Relaxed structures: amorphous La50Sr32Zr18 oxide

A learned potential made each cell by melting and quenching, and DFT then relaxed it at 0 K.

A cell of the glass, with its volume free (La20O57Sr13Zr7), relaxed in r2SCAN+rVV10:
97
Lattice="11.7805 0 0 0 11.7805 0 0 0 11.7805" pbc="T T T"
O 1.511 4.643 0.1
O 3.808 8.043 0.348
La 11.587 9.96 0.345
O 6.045 2.638 0.389
Zr 9.266 7.39 0.379
La 7.649 4.303 0.482
O 7.036 7.407 0.468
La 1.209 2.241 0.789
La 1.682 6.753 0.928
La 9.547 1.114 1.05
Sr 7.021 9.785 1.201
Zr 5.189 6.833 1.276
Sr 4.256 3.77 1.53
Sr 3.274 10.084 1.52
Zr 6.446 1.167 1.737
O 9.097 5.795 1.748
O 1.844 0.256 1.98
O 5.179 11.4 1.959
O 8.081 2.714 2.106
O 9.175 8.668 2.129
O 11.045 2.562 2.173
O 0.912 9.082 2.285
O 6.284 5.312 2.39
O 3.48 6.013 2.443
O 10.911 11.49 2.558
O 7.904 11.694 2.63
O 2.257 3.184 2.78
O 5.564 8.265 2.784
O 0.688 5.903 2.918
O 5.433 2.239 3.126
La 10.489 4.647 3.089
La 7.804 7.114 3.49
Zr 0.991 10.934 3.48
Sr 3.357 1.24 3.882
La 9.292 10.372 3.914
Zr 2.11 4.725 4.021
O 2.89 10.343 4.035
La 6.856 3.737 4.178
Sr 5.49 10.393 4.228
La 0.049 7.657 4.363
La 10.933 1.8 4.468
Sr 4.466 6.818 4.568
O 9.244 3.506 4.733
O 9.912 6.433 4.697
O 7.556 9.135 4.793
O 1.08 0.684 4.917
O 3.897 4.364 4.935
O 11.587 9.891 4.902
O 0.569 3.946 5.086
O 6.719 6.253 5.309
O 2.088 6.862 5.279
O 9.66 0.221 5.601
O 4.879 0.667 5.757
Sr 2.321 9.473 6.242
O 4.842 9.518 6.403
O 6.944 3.336 6.451
La 9.157 4.815 6.772
La 6.993 8.216 6.891
La 4.653 3.233 6.999
Sr 8.112 1.323 7.068
La 10.792 10.593 7.213
Sr 0.818 2.714 7.303
O 0.286 8.467 7.395
Zr 4.687 11.416 7.421
La 1.362 6.263 7.512
O 2.588 4.239 7.808
O 8.856 9.372 7.808
O 10.063 2.715 7.864
O 8.136 6.488 7.937
O 11.13 5.488 8.147
O 0.256 0.445 8.299
O 3.756 1.306 8.306
O 6.366 0.044 8.387
O 3.082 10.456 8.373
O 9.335 0.143 8.905
Sr 10.075 7.579 8.918
O 5.303 3.917 9.082
O 5.956 8.609 9.25
O 2.561 6.69 9.485
Zr 10.577 1.619 9.563
La 7.787 10.422 9.716
La 2.03 0.374 9.763
O 0.599 2.674 9.83
Sr 6.562 6.221 9.777
La 3.603 8.651 9.865
La 3.163 4.321 10.073
Sr 5.522 1.672 10.153
Sr 11.097 4.739 10.512
O 8.893 5.952 10.748
O 9.57 2.748 11.015
O 9.334 9.181 11.067
O 1.904 10.087 11.099
O 3.198 2.087 11.236
O 11.353 0.441 11.302
O 4.962 5.423 11.579
O 7.256 0.102 11.663
O 11.293 7.315 11.744

A cell of the glass, with its volume free (La20O59Sr13Zr8), relaxed in r2SCAN+rVV10:
100
Lattice="11.8646 0 0 0 11.8646 0 0 0 11.8646" pbc="T T T"
Sr 5.76 6.846 0.084
O 1.788 8.824 0.091
O 5.162 4.492 0.176
O 1.191 5.612 0.439
O 10.239 0.665 0.608
La 9.12 2.975 0.608
O 8.007 10.162 0.739
O 11.332 3.421 1.125
La 9.12 8.202 1.111
O 9.267 5.529 1.152
Sr 5.739 10.512 1.218
O 1.486 11.476 1.312
Sr 3.1 4.798 1.508
O 3.168 2.316 1.57
O 11.44 7.505 1.626
O 4.526 8.461 1.73
Sr 5.724 2.584 1.804
La 0.321 1.572 2.047
O 7.085 7.079 2.198
La 11.552 5.207 2.445
La 2.524 9.652 2.413
Sr 9.094 11.482 2.381
O 7.623 3.658 2.596
O 7.111 0.688 2.99
Zr 8.221 5.525 2.971
O 4.22 11.678 3.195
O 1.509 3.88 3.314
O 2.219 6.887 3.328
O 10.169 9.706 3.472
O 10.478 1.208 3.572
La 5.158 7.347 3.635
O 9.493 6.954 3.865
La 3.049 2.112 3.966
O 4.35 4.898 4.027
O 9.801 4.384 4.147
La 11.695 7.92 4.107
Zr 5.828 0.072 4.3
O 1.162 9.781 4.268
O 6.427 9.935 4.322
Sr 8.598 2.365 4.43
O 1.127 1.264 4.684
O 5.485 2.216 4.673
O 6.902 5.811 4.715
Zr 2.358 5.46 4.758
Sr 8.469 8.887 4.932
O 4.084 8.872 5.059
La 11.358 11.354 5.107
O 0.365 5.509 5.18
Zr 5.872 4.095 5.454
La 11.836 3.15 5.664
O 2.499 3.568 5.877
La 9.214 5.937 6.134
O 7.702 3.735 6.247
Zr 5.387 9.615 6.316
O 2.674 6.605 6.375
O 9.64 10.225 6.4
O 6.037 11.609 6.376
O 11.212 7.712 6.459
Sr 2.093 9.142 6.495
O 10.242 1.597 6.717
O 6.418 8.087 7.049
O 4.893 4.206 7.176
O 0.465 10.823 7.178
O 10.451 4.765 7.502
Sr 8.389 11.791 7.461
La 0.712 6.144 7.821
O 4.059 9.945 7.77
Zr 2.985 3.411 7.915
Sr 4.495 6.478 7.929
O 0.988 2.973 8.014
La 8.924 3.062 8.255
O 8.869 7.528 8.327
La 10.808 9.214 8.255
La 0.342 0.74 8.614
Sr 5.243 0.073 8.779
O 1.38 8.217 8.762
O 2.731 5.034 8.933
O 7.255 1.561 8.968
Zr 7.132 8.362 9.117
O 7.249 10.306 9.07
O 3.819 2.077 9.235
O 7.423 4.771 9.296
O 10.347 11.408 9.415
O 5.239 7.844 9.767
O 11.598 6.205 10.021
La 3.125 9.315 10.02
O 1.682 11.113 9.994
La 9.282 5.956 10.132
La 5.922 3.318 10.157
O 9.835 3.579 10.377
Sr 0.422 3.889 10.68
Sr 8.287 11.837 10.806
O 7.798 7.615 10.935
O 0.786 1.526 10.966
O 10.722 8.678 11.121
O 4.476 11.098 11.073
La 2.883 0.925 11.474
La 11.742 10.888 11.491
Zr 0.443 7.381 11.637
O 7.044 1.983 11.796

A cell of the glass, with its volume free (La20O57Sr13Zr7), relaxed in r2SCAN+rVV10:
97
Lattice="11.7629 0 0 0 11.7629 0 0 0 11.7629" pbc="T T T"
La 7.782 10.301 -0.001
O 8.127 1.905 0.236
O 5.03 8.311 0.243
O 5.501 11.461 0.196
O 1.662 11.181 0.524
O 8.637 5.303 0.582
La 4.995 1.875 0.825
O 11.725 4.283 0.761
O 5.928 4.434 0.988
O 9.871 10.145 1.064
Sr 10.247 0.704 1.421
Zr 10.437 5.869 1.409
La 7.146 6.99 1.474
O 11.642 7.588 1.694
La 1.954 3.503 1.761
O 3.121 5.438 1.888
O 0.525 1.657 2.199
La 4.784 9.563 2.299
O 3.364 1.225 2.369
La 7.939 3.436 2.396
O 7.219 9.639 2.422
Zr 1.729 11.752 2.538
O 9.188 7.117 2.585
Sr 1.989 7.391 2.917
O 10.146 4.45 2.964
O 2.512 9.834 2.975
O 5.306 7.544 3.138
O 5.94 2.052 3.221
La 10.407 9.055 3.225
O 8.971 1.466 3.428
O 7.269 5.352 3.408
La 4.848 5.191 3.62
O 0.073 11.063 3.596
La 7.286 11.667 3.563
O 5.105 11.201 4.086
Sr 10.995 2.446 4.237
O 3.263 3.313 4.254
Zr 4.157 1.467 4.357
O 0.531 8.418 4.563
O 2.392 0.336 4.703
La 9.248 5.83 4.711
O 3.045 6.243 4.767
Sr 7.002 8.152 4.91
Zr 1.461 10.111 5.035
O 9.363 8.347 5.267
O 11.333 5.391 5.667
O 8.738 3.627 5.751
O 5.802 5.909 5.789
O 7.537 11.122 5.815
La 1.831 4.62 5.86
O 3.168 9.552 6.055
O 5.203 1.425 6.188
O 0.428 2.816 6.316
La 7.77 1.671 6.381
La 5.127 10.728 6.535
La 3.986 7.258 6.628
O 0.352 10.386 6.715
Sr 11.255 7.653 6.77
O 5.978 8.631 6.969
La 10.471 4.013 7.428
La 6.88 4.868 7.397
O 8.905 5.964 7.356
O 1.736 7.529 7.42
Sr 0.516 0.883 7.507
O 9.833 1.089 7.496
Sr 9.305 10.293 7.461
O 2.956 5.019 7.792
Sr 2.124 9.768 8.293
O 7.445 2.581 8.483
O 0.056 5.603 8.713
O 4.59 10.44 8.867
Zr 1.993 6.571 9.142
O 10.319 8.669 9.118
O 3.93 7.165 9.198
O 2.089 0.257 9.376
Sr 5.876 0.666 9.435
Sr 3.056 3.167 9.36
Sr 5.972 8.311 9.426
O 6.81 5.829 9.491
O 8.006 11.291 9.569
O 0.411 2.601 9.714
La 9.168 6.705 9.66
La 9.4 1.48 9.778
O 9.74 4.039 9.843
O 1.639 8.365 10.286
O 5.182 2.741 10.421
Zr 11.718 4.504 10.507
O 2.025 5.034 10.592
La 7.253 3.922 10.803
O 11.04 0.273 10.883
Zr 1.188 0.947 10.945
Sr 3.54 10.026 11.033
O 10.91 6.434 11.174
O 7.93 8.162 11.153
La 11.386 8.91 11.293
Sr 4.194 5.979 11.58
O 2.601 2.261 11.672

A cell of the glass, with its volume free (La20O57Sr13Zr7), relaxed in r2SCAN+rVV10:
97
Lattice="11.8365 0 0 0 11.8365 0 0 0 11.8365" pbc="T T T"
O 7.966 2.686 0.025
O 2.162 5.261 0.04
Sr 9.518 10.186 0.424
Sr 2.966 7.529 0.526
O 4.414 0.254 0.556
O 0.486 7.842 0.553
La 3.075 3.125 0.921
O 10.589 3.422 0.875
La 0.06 5.611 0.945
Sr 5.469 9.903 0.914
O 7.438 11.498 0.897
O 5.32 3.859 0.996
O 1.803 1.025 1.093
Zr 8.692 4.217 1.154
O 7.675 8.718 1.244
O 7.422 5.982 1.535
La 6.311 1.693 1.636
O 2.549 9.91 1.597
O 9.91 5.687 2.356
Sr 11.701 1.974 2.52
O 3.717 6.452 2.597
La 0.527 9.099 2.628
O 10.058 9.594 2.7
O 4.245 2.179 2.839
O 7.779 3.431 2.8
O 1.333 4.152 2.774
La 5.696 5.162 2.859
La 3.334 11.781 2.914
La 8.652 7.559 3.062
O 9.498 0.894 3.28
Sr 7.798 10.874 3.253
O 0.722 6.828 3.372
O 5.333 10.332 3.4
Zr 2.352 5.639 3.87
O 1.122 11.153 3.877
O 6.747 1.144 4.059
O 6.685 6.954 4.128
Zr 8.502 2.234 4.438
La 10.952 5.242 4.421
O 4.067 4.708 4.748
O 10.487 3.036 4.778
Sr 4.784 8.333 4.757
Sr 10.684 11.37 4.887
La 4.83 2.487 5.065
O 3.567 0.531 5.232
O 9.49 6.928 5.262
O 2.881 7.093 5.342
O 7.251 3.648 5.559
O 11.539 9.093 5.581
O 1.035 5.1 5.732
O 8.61 10.091 5.889
Sr 5.802 11.353 6.005
La 1.957 10.999 6.067
O 8.728 1.058 6.242
La 7.358 5.996 6.194
O 0.316 0.684 6.679
La 1.051 7.51 6.653
Zr 9.827 8.567 6.658
O 4.048 9.907 6.768
O 5.477 7.146 6.94
La 0.189 2.937 6.967
La 3.814 5.54 6.962
O 5.531 1.645 7.051
O 2.778 3.488 7.619
O 8.355 7.561 7.66
Zr 8.794 11.418 7.693
La 7.551 2.738 7.788
O 11.01 7.306 7.921
O 9.996 3.755 8.114
O 1.312 9.547 8.093
O 10.191 10.083 8.149
O 7.226 4.932 8.358
O 7.031 10.927 8.418
O 2.515 6.764 8.541
Sr 6.556 8.507 8.634
La 3.336 9.194 8.843
La 3.926 1.772 8.852
La 9.481 5.896 9.035
Sr 0.235 11.729 9.056
O 9.251 0.881 9.231
O 0.472 2.437 9.304
O 6.077 2.315 9.574
La 1.769 4.655 9.69
O 2.684 11.683 9.661
Sr 11.638 8.507 10.078
La 10.358 2.874 10.347
O 3.548 3.369 10.445
O 11.407 5.145 10.41
Sr 7.174 0.546 10.525
Sr 6.011 4.419 10.605
O 6.047 7.389 10.749
O 9.224 8.124 10.71
O 3.605 9.49 11.058
O 8.528 5.31 11.158
O 0.406 10.688 11.263
Zr 7.728 7.216 11.714
Zr 2.391 11.199 11.684

A cell of the glass, with its volume free (La20O57Sr13Zr7), relaxed in r2SCAN+rVV10:
97
Lattice="11.8108 0 0 0 11.8108 0 0 0 11.8108" pbc="T T T"
O 0.929 4.712 0.048
O 3.193 2.234 0.219
O 8.945 4.086 0.469
Sr 1.614 7.401 0.476
La 3.156 4.556 0.715
Sr 8.06 7.787 0.707
O 6.006 6.183 0.931
La 4.872 9.724 0.918
Zr 11.011 9.897 1.19
Sr 1.414 1.026 1.407
La 5.229 1.359 1.461
Zr 8.555 11.709 1.84
O 10.7 0.085 1.947
La 7.044 4.357 1.893
O 3.433 11.582 1.878
O 9.18 9.572 2.128
O 0.351 8.67 2.231
O 6.611 10.987 2.18
O 7.97 1.773 2.294
Sr 10.237 3.126 2.393
O 10.747 5.537 2.449
O 2.6 6.231 2.482
O 4.663 3.854 2.554
O 0.719 2.527 3.034
Sr 4.947 6.58 3.024
O 4.495 8.921 3.162
O 7.79 7.048 3.254
La 10.343 7.312 3.591
O 5.16 1.43 3.897
La 2.175 8.326 3.893
La 1.295 4.531 4.023
La 7.234 9.489 4.013
O 7.012 3.819 4.105
La 3.84 11.24 4.176
Sr 11.393 0.594 4.282
O 1.397 10.438 4.29
O 8.758 11.277 4.351
Zr 4.859 3.398 4.561
La 7.707 1.603 4.708
O 9.855 2.507 4.708
O 0.636 6.869 4.767
O 5.118 5.444 5.119
La 7.499 5.788 5.291
O 3.017 3.509 5.356
O 5.762 10.507 5.486
O 9.833 6.483 5.724
O 2.814 0.34 6.051
O 0.324 4.357 6.086
O 7.061 8.066 6.099
O 3.35 8.961 6.139
O 5.749 2.667 6.411
O 11.608 0.307 6.698
Zr 11.783 6.497 6.725
La 1.355 10.389 6.672
Zr 5.303 8.828 6.844
Sr 9.433 11.035 6.81
O 8.435 1.455 7.016
La 10.278 3.31 6.995
O 8.137 4.479 7.136
Sr 4.94 0.337 7.202
La 1.802 2.11 7.221
Sr 4.071 5.131 7.272
O 11.37 8.491 7.287
O 1.819 6.269 7.63
Zr 7.142 2.784 7.895
Sr 8.765 6.668 8.131
O 4.901 7.264 8.109
O 10.823 5.53 8.278
O 5.562 10.085 8.322
O 2.912 3.574 8.657
O 11.807 2.623 8.764
O 3.125 0.803 8.862
O 6.254 1.287 8.989
O 1.596 9.91 8.983
La 2.735 7.83 9.098
O 9.349 10.618 9.121
O 6.134 4.167 9.201
O 8.727 2.888 9.438
La 1.042 4.741 9.493
La 11.23 9.169 9.638
Sr 10.215 1.002 10.019
La 4.468 2.447 10.002
O 0.634 7.218 10.132
La 7.016 10.959 10.058
O 8.173 6.056 10.415
Sr 5.66 6.728 10.404
Zr 7.729 4.064 10.638
La 2.63 11.214 10.563
O 3.316 5.947 10.664
O 6.533 8.987 11.243
O 3.179 9.011 11.275
O 5.024 11.697 11.326
O 0.263 10.864 11.473
O 8.581 0.032 11.704
O 6.204 3.183 11.798
Sr 10.597 5.803 11.761
O 10.389 8.391 11.764

A cell of the glass, with its volume free (La20O56Sr12Zr7), relaxed in r2SCAN+rVV10:
95
Lattice="11.7898 0 0 0 11.7898 0 0 0 11.7898" pbc="T T T"
La 7.521 2.138 0.093
Zr 8.044 7.955 0.149
O 4.023 8.798 0.359
O 11.37 4.179 0.634
O 3.471 5.737 0.563
La 1.76 9.075 0.723
La 5.828 10.549 0.742
O 11.297 0.966 0.752
O 6.59 6.862 0.916
Zr 1.45 0.589 1.264
O 9.523 6.966 1.345
O 8.153 9.608 1.283
O 3.602 0.07 1.54
O 0.691 7.08 1.534
La 1.63 4.779 1.567
O 6.231 0.899 1.72
La 4.292 2.301 1.651
O 8.571 2.859 2.014
O 5.696 4.228 2.024
Sr 10.398 10.418 1.988
La 7.933 5.053 2.153
La 4.549 7.234 2.194
O 1.196 10.71 2.468
O 1.704 2.226 2.56
Sr 10.864 2.623 2.694
O 5.559 9.388 2.735
Zr 10.88 6.838 2.927
O 9.799 0.503 3.411
O 3.363 5.059 3.439
O 0.264 5.23 3.528
Sr 7.736 8.522 3.58
O 10.893 8.667 3.629
La 3.937 10.781 3.63
Sr 7.385 1.559 3.721
O 6.137 6.479 3.796
O 9.2 6.24 3.987
O 4.639 2.467 4.105
Zr 5.241 4.42 4.096
O 3.25 8.419 4.231
O 7.242 3.879 4.413
Sr 2.257 2.548 4.84
Sr 1.065 9.601 4.822
La 1.953 6.136 5.006
O 8.812 10.19 5.106
Zr 10.104 0.192 5.3
O 5.623 10.588 5.38
O 2.641 11.735 5.421
O 11.461 1.697 5.514
La 7.803 5.589 5.749
O 5.285 5.312 5.996
O 0.411 7.447 6.013
La 4.919 7.863 5.96
O 8.344 0.767 6.078
O 7.4 7.992 6.154
Zr 7.369 10.545 6.436
O 11.393 10.775 6.425
O 1.996 4.501 6.505
Sr 10.13 8.58 6.485
La 4.211 11.517 7.183
La 1.001 0.861 7.259
O 3.237 7.127 7.357
Sr 3.987 4.66 7.816
O 6.465 0.228 7.858
O 8.099 4.645 7.882
O 5.544 9.362 7.896
O 3.177 1.778 8.027
Sr 7.963 2.14 7.966
La 0.967 6.545 8.168
O 8.304 9.964 8.174
O 2.442 10.722 8.386
Sr 7.276 7.516 8.622
O 11.166 8.048 8.612
O 0.017 0.696 9.264
O 5.214 6.346 9.399
La 0.515 9.94 9.38
Zr 6.743 10.66 9.413
O 11.615 4.939 9.543
La 4.055 8.428 9.721
La 9.228 4.782 9.849
O 9.325 2.374 10.072
La 3.33 0.886 10.236
O 1.765 8.065 10.16
O 4.872 10.939 10.171
O 8.891 7.056 10.34
O 6.749 8.927 10.589
La 0.01 2.802 10.694
Sr 10.005 11.701 10.716
O 7.619 11.742 10.815
O 5.157 2.599 11.167
Sr 11.228 7.059 11.157
La 5.373 5.036 11.301
O 1.799 11.186 11.361
O 7.65 4.451 11.505
O 11.206 9.552 11.507
O 2.119 2.256 11.705
